Relaxed surfaces of SSb2Se2 (R-3m)

Miller indices refer to the conventional cell with roughly a = 4.0 Å, c = 27.9 Å. A slab's termination, or an adsorbate's site, needn't be the most stable one. Unless it was free, the lattice is the bulk crystal's, which may come from another functional.

A (0001) slab (2 S, 4 Sb and 4 Se atoms), relaxed in r2SCAN+rVV10:
10
Lattice="3.9843 0 0 -1.9922 3.4505 0 0 0 30.4488" pbc="T T F"
Se 0 0 7.143
Sb 1.992 1.15 8.699
S 0 2.3 10.464
Sb 0 0 12.218
Se 1.992 1.15 13.786
Se 0 2.3 16.663
Sb 0 0 18.231
S 1.992 1.15 19.985
Sb 0 2.3 21.75
Se 0 0 23.306
